Relaxed structures: Pa-3 RuTe2(100) on P42/mnm MgH2(100)

2 cells of RuTe2(100) on 6 of MgH2(100), with [01-1] along [010]; the film is strained by −1.2% and −1.5% in the plane and +0.8% along its normal. The learned potential PET-MAD placed the film on the substrate, for up to three pairs of terminations. DFT then relaxed up to 6 Å on each side of the interface, with the rest of the substrate held and the rest of the film rigid, and the same atoms of each slab alone.

The interface (108 H, 54 Mg, 28 Ru and 56 Te atoms), relaxed in r2SCAN+rVV10:
246
Lattice="0 8.9351 0 -8.9631 0 0 0 0 56" pbc="T T F"
H -7.473 0.658 7.042
H -4.485 0.658 7.042
H -1.498 0.658 7.042
H -7.473 5.125 7.042
H -4.485 5.125 7.042
H -1.498 5.125 7.042
Mg -5.978 0.104 8.008
Mg -2.99 0.104 8.008
Mg -0.003 0.104 8.008
Mg -5.978 4.572 8.008
Mg -2.99 4.572 8.008
Mg -0.003 4.572 8.008
H -7.471 3.487 8.841
H -4.484 3.487 8.841
H -1.496 3.487 8.841
H -7.471 7.955 8.841
H -4.484 7.955 8.841
H -1.496 7.955 8.841
H -5.975 1.291 9.47
H -2.987 1.291 9.47
H 0.001 1.291 9.47
H -5.975 5.758 9.47
H -2.987 5.758 9.47
H 0.001 5.758 9.47
Mg -7.467 2.234 10.281
Mg -4.48 2.234 10.281
Mg -1.492 2.234 10.281
Mg -7.467 6.702 10.281
Mg -4.48 6.702 10.281
Mg -1.492 6.702 10.281
H -8.961 3.107 11.15
H -5.974 3.107 11.15
H -2.986 3.107 11.15
H -8.961 7.575 11.15
H -5.974 7.575 11.15
H -2.986 7.575 11.15
H -7.468 0.877 11.651
H -4.481 0.877 11.651
H -1.493 0.877 11.651
H -7.468 5.345 11.651
H -4.481 5.345 11.651
H -1.493 5.345 11.651
Mg -5.975 0 12.501
Mg -2.988 0 12.501
Mg 0 0 12.501
Mg -5.975 4.468 12.501
Mg -2.988 4.468 12.501
Mg 0 4.468 12.501
H -7.469 3.596 13.373
H -4.482 3.596 13.373
H -1.494 3.596 13.373
H -7.469 8.063 13.373
H -4.482 8.063 13.373
H -1.494 8.063 13.373
H -5.975 1.362 13.863
H -2.988 1.362 13.863
H 0 1.362 13.863
H -5.975 5.829 13.863
H -2.988 5.829 13.863
H 0 5.829 13.863
Mg -7.469 2.234 14.735
Mg -4.482 2.234 14.735
Mg -1.494 2.234 14.735
Mg -7.469 6.701 14.735
Mg -4.482 6.701 14.735
Mg -1.494 6.701 14.735
H -5.975 3.106 15.607
H -2.988 3.106 15.607
H 0 3.106 15.607
H -5.975 7.573 15.607
H -2.988 7.573 15.607
H 0 7.573 15.607
H -7.469 0.872 16.097
H -4.482 0.872 16.097
H -1.494 0.872 16.097
H -7.469 5.34 16.097
H -4.482 5.34 16.097
H -1.494 5.34 16.097
Mg -5.975 0 16.969
Mg -2.988 0 16.969
Mg 0 0 16.969
Mg -5.975 4.468 16.969
Mg -2.988 4.468 16.969
Mg 0 4.468 16.969
H -7.469 3.596 17.841
H -4.482 3.596 17.841
H -1.494 3.596 17.841
H -7.469 8.063 17.841
H -4.482 8.063 17.841
H -1.494 8.063 17.841
H -5.975 1.362 18.331
H -2.988 1.362 18.331
H 0 1.362 18.331
H -5.975 5.829 18.331
H -2.988 5.829 18.331
H 0 5.829 18.331
Mg -7.469 2.234 19.203
Mg -4.482 2.234 19.203
Mg -1.494 2.234 19.203
Mg -7.469 6.701 19.203
Mg -4.482 6.701 19.203
Mg -1.494 6.701 19.203
H -5.975 3.106 20.075
H -2.988 3.106 20.075
H 0 3.106 20.075
H -5.975 7.573 20.075
H -2.988 7.573 20.075
H 0 7.573 20.075
H -7.469 0.872 20.564
H -4.482 0.872 20.564
H -1.494 0.872 20.564
H -7.469 5.34 20.564
H -4.482 5.34 20.564
H -1.494 5.34 20.564
Mg -2.99 4.479 21.377
Mg -2.99 8.908 21.418
Mg -8.959 0.011 21.461
Mg -5.983 0.016 21.467
Mg -8.948 4.459 21.454
Mg -5.989 4.472 21.452
H -7.463 3.584 22.337
H -4.434 3.588 22.277
H -1.554 3.581 22.275
H -1.516 8.048 22.295
H -7.472 8.08 22.343
H -4.466 8.055 22.299
H -8.947 1.391 22.79
H -6 1.402 22.807
H -8.95 5.84 22.759
H -5.976 5.847 22.773
H -3.001 5.796 22.767
H -3.006 1.222 23.011
Mg -4.513 2.288 23.635
Mg -1.471 2.261 23.625
Mg -4.483 6.639 23.628
Mg -1.505 6.601 23.589
Mg -7.458 6.831 23.78
Mg -7.472 2.334 23.853
H -0.132 3.192 24.402
H -5.834 3.209 24.461
H -2.986 7.54 24.519
H -0.18 7.54 24.47
H -5.82 7.604 24.506
H -2.985 2.988 24.815
H -7.451 5.355 24.834
H -1.348 0.847 25.006
H -7.53 0.887 25.041
H -4.704 0.903 25.045
H -1.497 5.252 25.042
H -4.373 5.342 25.096
Mg -3.041 0.262 25.314
Mg -8.874 4.441 25.784
Mg -5.98 4.498 25.807
Mg -8.942 8.733 25.897
H -7.453 3.361 26.025
Mg -6.109 8.848 26.004
Mg -2.875 4.545 26.191
H -7.495 7.688 26.166
H -1.136 3.669 27.183
H -4.503 4.413 27.228
H -5.083 7.991 27.366
H -8.958 0.667 27.5
Te -1.807 6.67 27.911
Te -2.932 0.968 28.023
Te -6.219 2.067 28.002
Te -7.412 5.464 28.052
Ru -0.771 4.39 28.719
Ru -5.168 4.345 28.805
Ru -5.159 8.81 28.847
Ru -0.687 8.9 28.812
Te -8.558 2.186 29.567
Te -2.952 3.285 29.597
Te -4.07 6.589 29.597
Te -7.42 7.776 29.579
Te -5.186 1.033 31.211
Te -6.306 4.384 31.193
Te -0.706 5.509 31.157
Te -1.828 8.836 31.203
Ru -2.942 2.147 32
Ru -7.429 2.161 31.997
Ru -7.43 6.618 31.994
Ru -2.945 6.604 32
Te -0.701 3.257 32.821
Te -4.048 4.373 32.837
Te -5.184 7.71 32.838
Te -8.531 8.85 32.832
Te -2.944 1.02 34.401
Te -6.296 2.148 34.396
Te -7.426 5.487 34.401
Te -1.815 6.616 34.396
Ru -5.186 4.383 35.228
Ru -0.706 4.387 35.23
Ru -5.187 8.855 35.23
Ru -0.704 8.85 35.228
Te -8.558 2.154 36.062
Te -2.946 3.281 36.061
Te -4.077 6.622 36.062
Te -7.428 7.749 36.061
Te -5.189 1.048 37.634
Te -6.317 4.389 37.632
Te -0.707 5.516 37.634
Te -1.835 8.857 37.632
Ru -7.426 2.152 38.464
Ru -2.945 2.151 38.464
Ru -7.426 6.618 38.464
Ru -2.945 6.62 38.464
Te -0.705 3.256 39.296
Te -4.054 4.381 39.295
Te -5.186 7.723 39.296
Te -8.536 8.849 39.295
Te -2.944 1.02 40.87
Te -6.296 2.148 40.864
Te -7.426 5.487 40.87
Te -1.815 6.616 40.864
Ru -5.186 4.383 41.697
Ru -0.706 4.387 41.699
Ru -5.187 8.855 41.699
Ru -0.704 8.85 41.697
Te -8.558 2.154 42.53
Te -2.946 3.281 42.529
Te -4.077 6.622 42.53
Te -7.428 7.749 42.529
Te -5.189 1.048 44.102
Te -6.317 4.389 44.1
Te -0.707 5.516 44.102
Te -1.835 8.857 44.1
Ru -7.43 2.149 44.93
Ru -2.942 2.157 44.93
Ru -7.424 6.625 44.93
Ru -2.949 6.617 44.93
Te -0.697 3.221 45.735
Te -4.021 4.378 45.737
Te -5.178 7.688 45.735
Te -8.502 8.845 45.737
Te -2.924 1.006 47.404
Te -6.279 2.133 47.401
Te -7.405 5.474 47.404
Te -1.797 6.601 47.401
Ru -0.706 4.3 48.004
Ru -5.095 4.389 48.006
Ru -5.188 8.767 48.004
Ru -0.614 8.857 48.006
Te -8.59 2.156 49.014
Te -2.946 3.313 49.014
Te -4.109 6.624 49.014
Te -7.427 7.781 49.014

The strained slab of Pa-3 RuTe2(100) alone (28 Ru and 56 Te atoms), relaxed in r2SCAN+rVV10:
84
Lattice="0 8.9351 0 -8.9631 0 0 0 0 34.56" pbc="T T F"
Te -2.956 0.994 6.762
Te -6.273 2.156 6.759
Te -7.438 5.462 6.762
Te -1.792 6.623 6.759
Ru -5.22 0.003 7.732
Ru -5.277 4.414 7.732
Ru -0.738 4.471 7.732
Ru -0.796 8.881 7.732
Te -8.599 2.194 8.38
Te -2.992 3.317 8.38
Te -4.117 6.662 8.38
Te -7.474 7.785 8.38
Te -5.227 1.085 10.001
Te -6.359 4.423 10.001
Te -0.745 5.552 10.001
Te -1.878 8.89 10.001
Ru -7.455 2.179 10.812
Ru -2.978 2.175 10.813
Ru -7.459 6.642 10.813
Ru -2.973 6.647 10.812
Te -0.737 3.28 11.652
Te -4.084 4.412 11.651
Te -5.218 7.747 11.652
Te -8.565 8.88 11.651
Te -2.976 1.048 13.221
Te -6.327 2.177 13.215
Te -7.457 5.516 13.221
Te -1.846 6.644 13.215
Ru -5.217 4.412 14.047
Ru -0.737 4.416 14.049
Ru -5.219 8.883 14.049
Ru -0.736 8.879 14.047
Te -8.589 2.183 14.881
Te -2.977 3.31 14.88
Te -4.108 6.651 14.881
Te -7.459 7.777 14.88
Te -5.22 1.077 16.453
Te -6.348 4.418 16.451
Te -0.738 5.545 16.453
Te -1.867 8.885 16.451
Ru -7.458 2.181 17.283
Ru -2.976 2.179 17.283
Ru -7.457 6.647 17.283
Ru -2.976 6.648 17.283
Te -0.736 3.284 18.115
Te -4.085 4.41 18.114
Te -5.217 7.752 18.115
Te -8.567 8.878 18.114
Te -2.976 1.048 19.689
Te -6.327 2.177 19.683
Te -7.457 5.516 19.689
Te -1.846 6.644 19.683
Ru -5.217 4.412 20.515
Ru -0.737 4.416 20.517
Ru -5.219 8.883 20.517
Ru -0.736 8.879 20.515
Te -8.589 2.183 21.349
Te -2.977 3.31 21.348
Te -4.108 6.651 21.349
Te -7.459 7.777 21.348
Te -5.22 1.077 22.921
Te -6.348 4.418 22.919
Te -0.738 5.545 22.921
Te -1.867 8.885 22.919
Ru -7.462 2.178 23.749
Ru -2.974 2.186 23.749
Ru -2.98 6.646 23.749
Ru -7.455 6.653 23.749
Te -0.728 3.249 24.554
Te -4.052 4.406 24.556
Te -5.209 7.717 24.554
Te -8.534 8.874 24.556
Te -2.955 1.035 26.224
Te -6.31 2.162 26.22
Te -7.436 5.502 26.224
Te -1.829 6.629 26.22
Ru -0.737 4.328 26.823
Ru -5.126 4.418 26.825
Ru -5.219 8.796 26.823
Ru -0.645 8.886 26.825
Te -8.621 2.185 27.833
Te -2.977 3.342 27.833
Te -4.14 6.652 27.833
Te -7.458 7.81 27.833
